Relaxed structures from a DFT study of interstitial H in amorphous In-Ga oxide (In:Ga = 3:1)

They can include metastable forms and reference structures, such as a clean host or a free molecule. Learned potentials proposed many of the starting structures, and made any amorphous part.

A periodic cell (Ga18HIn54O108, charge -1), relaxed in r2SCAN:
181
Lattice="13.272 0 0 0 13.272 0 0 0 13.272" pbc="T T T"
O 8.66 7.315 0.018
O 0.077 12.007 0.005
O 7.938 12.714 0.036
In 2.141 8.573 0.066
O 5.878 2.378 0.237
O 8.517 4.743 0.312
O 1.042 6.728 0.261
O 5.192 12.932 0.312
O 11.433 2.497 0.397
O 3.656 5.141 0.41
O 9.039 9.852 0.382
O 3.288 2.237 0.485
In 12.297 0.487 0.68
O 3.477 10.416 0.683
O 5.895 7.249 0.869
Ga 12.685 10.56 0.908
In 12.69 4.001 1.1
Ga 7.385 6.088 1.107
In 9.581 11.699 1.084
O 11.273 5.569 1.156
In 12.519 7.369 1.193
In 6.913 0.78 1.341
O 6.191 10.449 1.296
In 9.704 2.702 1.536
In 4.698 3.672 1.51
O 1.458 3.91 1.526
Ga 9.081 8.509 1.643
O 0.428 9.175 1.575
O 6.428 4.695 2.046
In 2.234 5.9 1.995
In 4.986 8.84 2.001
In 4.238 11.978 1.959
In 2.029 1.809 2.067
O 2.988 7.987 2.111
O 11.373 11.081 2.089
O 10.77 7.928 2.209
O 0.295 0.654 2.36
O 10.688 0.966 2.525
Ga 10.164 6.032 2.646
O 8.395 6.834 2.574
O 8.066 1.904 2.709
O 8.466 12.267 2.741
O 9.454 4.307 2.896
O 5.818 13.229 2.974
O 2.985 0.036 3.079
O 3.682 2.777 3.099
O 12.293 3.627 3.098
O 0.446 6.631 3.077
O 8.183 9.329 3.138
In 6.918 11.046 3.362
O 3.669 5.395 3.504
O 4.826 10.605 3.519
In 7.558 3.794 3.575
In 1.411 8.654 3.617
O 5.816 7.875 3.732
In 12.22 1.7 3.802
O 1.993 10.694 3.862
In 1.141 12.692 4.047
In 9.217 0.408 4.076
In 11.296 10.536 4.07
In 4.721 1.265 4.232
Ga 7.636 7.849 4.179
In 12.836 5.073 4.448
O 10.841 6.12 4.442
O 6.03 3.038 4.731
Ga 3.358 3.924 4.686
O 0.766 1.378 4.779
In 4.395 6.876 4.838
O 12.616 11.991 4.839
O 12.981 9.225 4.898
O 1.5 4.296 5.033
O 10.212 9.135 5.119
In 3.594 11.299 5.145
O 7.872 6.135 5.178
O 10.913 1.057 5.298
O 9.947 11.792 5.278
O 2.522 7.726 5.35
O 3.473 2.317 5.628
O 9.017 3.614 5.581
Ga 9.549 5.352 5.579
O 7.182 11.087 5.634
O 7.988 0.969 5.661
O 4.693 13.023 5.749
In 11.555 7.798 5.879
O 7.828 8.619 5.948
O 12.137 3.567 6.026
Ga 8.982 10.257 6.052
O 3.853 5.191 6.204
O 13.005 6.34 6.239
Ga 0.297 10.538 6.193
O 1.688 11.867 6.225
Ga 11.458 12.726 6.328
In 0.811 2.611 6.41
In 7.176 2.899 6.526
In 1.807 5.861 6.501
In 6.668 12.942 6.514
O 5.415 7.441 6.632
O 4.246 10.03 6.562
In 10.355 2.386 6.845
Ga 7.026 6.531 6.843
In 6.191 9.453 6.914
O 10.277 5.975 7.157
O 12.05 11.066 7.158
O 6.519 4.777 7.36
In 2.98 8.713 7.438
H 9.23 0.155 7.541
O 12.679 0.411 7.528
In 3.931 1.46 7.492
O 5.995 1.516 7.622
O 1.03 9.467 7.553
O 10.18 0.264 7.678
O 0.987 4.298 7.807
In 12.195 4.915 7.82
O 1.879 1.626 7.903
Ga 4.733 4.856 7.873
O 11.323 8.414 7.915
O 9.276 10.376 7.912
O 8.544 2.535 8.136
In 1.352 12.881 8.062
O 2.053 6.976 8.213
O 7.692 7.182 8.417
O 3.945 3.359 8.497
Ga 11.126 10.252 8.537
O 7.153 12.642 8.543
O 3.521 12.876 8.55
O 11.068 3.34 8.592
In 0.15 8.011 8.843
O 6.045 10.247 8.832
In 9.765 7.212 8.863
O 4.82 5.983 9.338
In 2.062 3.375 9.413
O 12.26 6.265 9.448
O 3.767 8.72 9.409
In 11.632 0.39 9.484
In 7.189 1.412 9.476
In 5.179 12.126 9.491
In 8.696 11.638 9.595
In 9.352 3.797 9.702
O 10.808 11.643 9.793
O 12.392 9.54 9.984
O 0.488 12.562 10.014
O 0.376 2.282 10.105
In 6.762 6.155 10.136
In 3.035 6.898 10.213
Ga 5.313 9.228 10.2
O 7.42 3.293 10.447
O 8.922 5.831 10.362
O 8.846 0.404 10.463
O 9.792 8.589 10.527
O 5.74 0.473 10.738
O 1.111 7.71 10.711
O 2.121 5.026 10.831
O 6.46 8.082 11.042
O 2.963 2.327 11.137
In 1.419 0.797 11.239
O 7.686 10.752 11.201
In 0.152 6.029 11.342
O 4.829 10.783 11.273
In 13.253 11.005 11.313
O 10.539 3.981 11.411
Ga 11.421 8.672 11.356
In 12.112 2.625 11.502
In 8.227 8.861 11.909
O 1.77 10.074 11.885
O 2.97 12.876 11.901
O 6.116 5.359 12.043
Ga 9.122 0.492 12.238
In 4.425 1.167 12.247
O 11.688 7.067 12.239
O 3.699 7.616 12.162
Ga 3.209 11.126 12.246
O 0.03 4.254 12.365
In 9.979 5.742 12.417
In 7.252 3.544 12.463
In 2.174 3.732 12.614
O 11.949 9.85 12.627
In 6.397 11.414 12.71
O 0.485 1.612 12.886
Ga 4.844 6.404 12.882
O 10.595 12.949 13.004
O 8.581 1.987 13.147

A periodic cell (Ga18HIn54O108, charge -1), relaxed in HSE06:
181
Lattice="13.272 0 0 0 13.272 0 0 0 13.272" pbc="T T T"
O 8.665 7.332 0.012
O 0.059 11.975 0.032
In 2.149 8.564 0.076
O 7.927 12.709 0.067
O 5.866 2.371 0.214
O 8.491 4.779 0.263
O 1.049 6.736 0.277
O 5.187 12.918 0.295
O 11.443 2.472 0.413
O 3.651 5.125 0.414
O 9.049 9.858 0.389
O 3.274 2.227 0.487
In 12.323 0.473 0.665
O 3.492 10.444 0.697
O 5.884 7.225 0.867
Ga 12.658 10.531 0.926
In 12.688 3.978 1.094
Ga 7.38 6.084 1.106
In 9.569 11.692 1.121
O 11.29 5.549 1.152
In 12.531 7.344 1.213
In 6.892 0.789 1.326
O 6.203 10.42 1.291
In 4.691 3.654 1.488
O 1.454 3.906 1.519
In 9.722 2.631 1.552
Ga 9.089 8.493 1.63
O 0.417 9.161 1.593
O 6.426 4.659 2.02
In 2.232 5.899 1.995
In 4.988 8.835 1.992
In 4.24 12.001 1.966
In 2.038 1.821 2.084
O 2.991 7.999 2.102
O 11.351 11.035 2.116
O 10.764 7.887 2.182
O 0.298 0.685 2.358
O 10.685 0.954 2.579
Ga 10.158 6.002 2.626
O 8.392 6.809 2.567
O 8.066 1.867 2.696
O 8.464 12.238 2.781
O 5.786 0.001 2.94
O 9.44 4.271 2.85
O 2.968 0.042 3.078
O 3.69 2.793 3.096
O 12.316 3.619 3.102
O 0.46 6.628 3.079
O 8.18 9.301 3.125
In 6.924 11.013 3.361
In 7.561 3.752 3.533
O 3.658 5.421 3.511
O 4.838 10.633 3.511
In 1.407 8.666 3.621
O 5.803 7.879 3.726
In 12.221 1.703 3.819
O 1.995 10.704 3.883
In 9.226 0.383 4.104
In 11.312 10.548 4.108
In 1.14 12.701 4.058
In 4.73 1.285 4.232
Ga 7.626 7.843 4.177
In 12.833 5.076 4.44
O 10.838 6.096 4.418
O 6.071 3.019 4.724
Ga 3.359 3.949 4.683
O 0.756 1.373 4.798
In 4.381 6.9 4.84
O 12.622 12.007 4.848
O 12.988 9.232 4.913
O 1.505 4.315 5.031
O 10.228 9.143 5.137
In 3.598 11.307 5.143
O 7.886 6.163 5.192
O 10.925 1.064 5.325
O 2.514 7.736 5.343
O 9.953 11.794 5.292
O 3.504 2.344 5.621
O 9.03 3.63 5.599
Ga 9.552 5.367 5.576
O 7.175 11.106 5.633
O 7.994 0.961 5.665
O 4.702 13.025 5.724
In 11.545 7.799 5.905
O 7.814 8.654 5.93
O 12.162 3.575 6.027
Ga 8.978 10.261 6.057
O 3.842 5.214 6.204
O 13.003 6.348 6.215
Ga 0.3 10.539 6.211
O 1.686 11.863 6.245
In 0.84 2.654 6.387
Ga 11.461 12.73 6.356
In 7.191 2.898 6.525
In 1.803 5.889 6.495
O 4.234 10.003 6.527
In 6.663 12.953 6.513
O 5.428 7.45 6.612
Ga 7.014 6.521 6.84
In 10.358 2.399 6.852
In 6.181 9.466 6.897
O 10.301 6.035 7.125
O 12.026 11.039 7.139
O 6.502 4.77 7.332
H 9.231 0.188 7.545
In 3.93 1.484 7.49
In 2.97 8.736 7.459
O 12.665 0.353 7.591
O 5.992 1.524 7.611
O 1.025 9.466 7.572
O 10.176 0.285 7.69
O 1.001 4.322 7.794
In 12.212 4.933 7.804
O 1.876 1.636 7.863
Ga 4.728 4.864 7.866
O 11.317 8.415 7.943
O 9.259 10.376 7.916
O 8.538 2.53 8.144
In 1.348 12.903 8.065
O 2.059 6.995 8.206
O 7.693 7.164 8.406
O 3.932 3.372 8.489
Ga 11.114 10.252 8.538
O 7.138 12.647 8.539
O 3.523 12.899 8.532
O 11.033 3.411 8.554
O 6.005 10.268 8.807
In 9.749 7.215 8.857
In 0.156 8.022 8.866
O 4.826 5.991 9.327
In 2.065 3.399 9.41
O 12.308 6.26 9.432
O 3.775 8.717 9.414
In 11.605 0.366 9.527
In 7.189 1.406 9.474
In 5.165 12.148 9.487
In 8.673 11.638 9.593
In 9.355 3.788 9.719
O 10.774 11.633 9.781
O 12.4 9.551 9.998
O 0.526 12.536 10.033
O 0.415 2.322 10.101
In 6.756 6.186 10.14
In 3.037 6.902 10.213
Ga 5.317 9.252 10.194
O 8.915 5.822 10.343
O 8.797 0.367 10.497
O 7.451 3.253 10.47
O 9.801 8.565 10.537
O 5.708 0.498 10.71
O 1.114 7.694 10.717
O 2.131 5.033 10.831
O 6.479 8.111 11.022
O 2.971 2.337 11.147
In 1.428 0.811 11.205
O 7.679 10.748 11.207
In 0.154 6.012 11.334
O 4.834 10.799 11.27
In 0.02 10.986 11.336
O 10.566 3.988 11.404
Ga 11.434 8.66 11.355
In 12.116 2.599 11.479
In 8.246 8.872 11.91
O 1.797 10.066 11.915
O 2.958 12.88 11.896
O 6.091 5.349 12.008
In 4.412 1.158 12.24
O 11.693 7.046 12.221
O 3.694 7.597 12.167
Ga 9.113 0.482 12.261
Ga 3.223 11.139 12.263
O 0.044 4.244 12.364
In 9.982 5.741 12.404
In 7.247 3.544 12.463
In 2.171 3.728 12.607
O 11.973 9.828 12.626
In 6.402 11.402 12.724
O 0.453 1.582 12.832
Ga 4.835 6.383 12.88
O 10.574 12.956 13.069
O 8.579 1.989 13.157

A periodic cell (Ga18In54O108), relaxed in r2SCAN:
180
Lattice="13.272 0 0 0 13.272 0 0 0 13.272" pbc="T T T"
O 0.769 1.656 0.04
O 8.623 7.396 0.011
O 7.975 12.717 0.039
In 2.182 8.591 0.06
O 5.931 2.447 0.18
O 1.027 6.74 0.208
O 5.218 12.955 0.227
O 3.399 2.309 0.346
O 11.448 2.533 0.254
O 9.121 9.871 0.345
O 8.426 4.805 0.366
O 3.678 5.161 0.411
O 3.506 10.408 0.641
In 12.286 0.547 0.673
Ga 12.791 10.636 0.781
O 5.891 7.235 0.873
In 12.704 3.985 1.046
In 9.653 11.706 1.044
In 6.918 0.849 1.242
O 11.314 5.575 1.158
Ga 7.324 6.072 1.217
In 12.532 7.406 1.191
O 6.207 10.468 1.245
O 1.461 3.958 1.426
In 9.734 2.717 1.456
In 4.715 3.676 1.502
O 0.479 9.221 1.499
Ga 9.086 8.511 1.607
In 2.034 1.681 1.842
In 4.325 11.947 1.898
In 2.245 5.902 1.95
In 5.044 8.829 2.02
O 11.5 11.133 2.004
O 3.017 7.976 2.096
O 6.389 4.71 2.177
O 10.774 7.918 2.213
O 0.304 0.504 2.401
O 10.769 1.017 2.417
O 8.426 6.81 2.59
O 8.134 1.862 2.655
Ga 10.188 6.016 2.665
O 9.52 4.279 2.84
O 8.627 12.175 2.767
O 5.906 13.205 2.888
O 3.042 0.004 2.976
O 3.61 2.708 3.015
O 12.355 3.608 3.089
O 0.452 6.647 3.053
O 8.143 9.295 3.075
In 6.981 11.075 3.332
O 3.576 5.312 3.512
O 4.905 10.579 3.486
In 7.638 3.733 3.56
In 1.492 8.659 3.6
O 5.829 7.781 3.721
In 12.316 1.659 3.753
O 2.08 10.685 3.858
In 9.286 0.419 3.992
In 11.356 10.553 3.985
In 4.749 1.232 4.148
In 1.224 12.685 4.059
Ga 7.657 7.825 4.162
In 12.872 5.078 4.408
O 10.853 6.076 4.511
Ga 3.223 3.809 4.636
O 6.073 2.946 4.662
O 0.818 1.367 4.816
In 4.387 6.773 4.811
O 13.047 9.217 4.837
O 12.714 11.911 4.874
O 10.272 9.129 5.034
O 1.404 4.191 5.11
In 3.7 11.293 5.125
O 10.996 0.965 5.192
O 7.953 6.147 5.211
O 2.521 7.646 5.327
O 10.03 11.752 5.25
O 8.996 3.58 5.469
O 3.525 2.245 5.587
O 7.262 11.106 5.613
O 8.172 1.021 5.661
Ga 9.577 5.29 5.679
In 11.68 7.826 5.748
O 4.848 13.003 5.67
O 7.87 8.637 5.905
Ga 9.046 10.248 6.005
O 3.817 5.112 6.203
Ga 0.354 10.551 6.165
O 1.807 11.829 6.22
O 11.947 3.387 6.315
O 12.95 6.228 6.272
Ga 11.473 12.678 6.307
In 7.181 2.939 6.469
In 1.771 5.732 6.536
O 4.282 9.971 6.514
In 6.835 12.979 6.488
In 0.597 2.363 6.603
O 5.41 7.408 6.58
In 10.203 2.127 6.786
Ga 7.034 6.54 6.809
In 6.229 9.441 6.878
O 12.151 11.08 7.22
O 6.551 4.792 7.326
In 3.011 8.629 7.349
O 12.962 0.423 7.396
O 10.084 5.609 7.443
In 4.022 1.485 7.45
O 1.046 9.37 7.466
O 6.098 1.529 7.575
O 10.362 0.199 7.713
Ga 4.771 4.885 7.829
O 11.299 8.312 7.794
O 0.93 4.165 7.908
In 12.122 4.793 7.95
O 9.345 10.346 7.883
O 1.965 1.649 8.072
O 8.632 2.656 8.087
In 1.603 12.82 8.068
O 2.086 6.897 8.188
O 7.617 7.287 8.373
O 3.706 12.865 8.419
O 4.115 3.342 8.525
Ga 11.167 10.166 8.488
O 7.216 12.683 8.549
In 9.678 7.294 8.788
In 0.179 7.912 8.762
O 6.086 10.261 8.779
In 11.822 0.127 9.213
O 11.264 3.283 9.199
O 4.816 6.01 9.293
O 3.779 8.729 9.342
In 7.283 1.458 9.434
In 2.243 3.42 9.373
O 12.324 6.228 9.473
In 8.84 11.749 9.495
In 5.31 12.149 9.458
In 9.285 4.005 9.584
O 10.932 11.562 9.812
O 12.395 9.416 9.882
O 0.642 12.43 9.903
In 6.728 6.24 10.125
Ga 5.316 9.264 10.132
In 3.067 6.925 10.196
O 7.382 3.361 10.34
O 8.877 5.979 10.333
O 8.967 0.486 10.432
O 9.802 8.645 10.473
O 5.734 0.583 10.665
O 1.153 7.732 10.656
O 2.179 5.012 10.834
O 12.481 1.141 10.889
O 6.465 8.165 11.032
O 2.493 2.214 11.055
In 0.037 10.881 11.147
O 7.769 10.862 11.13
O 4.869 10.826 11.218
In 11.76 2.974 11.329
Ga 11.418 8.649 11.315
In 0.201 6.093 11.372
In 1.165 0.587 11.543
O 10.038 3.994 11.587
O 1.823 10.068 11.848
In 8.251 8.951 11.86
O 2.952 12.881 11.905
O 6.09 5.372 11.974
O 3.713 7.623 12.144
Ga 9.136 0.487 12.222
In 4.403 1.165 12.165
O 13.228 4.216 12.199
O 11.663 7.064 12.227
Ga 3.256 11.128 12.207
In 7.323 3.591 12.369
In 9.879 5.858 12.472
O 12.045 9.837 12.542
In 2.136 3.718 12.596
In 6.45 11.428 12.665
Ga 4.852 6.403 12.864
O 10.623 12.976 12.978
O 8.572 1.987 13.114
O 0.102 12.101 13.062
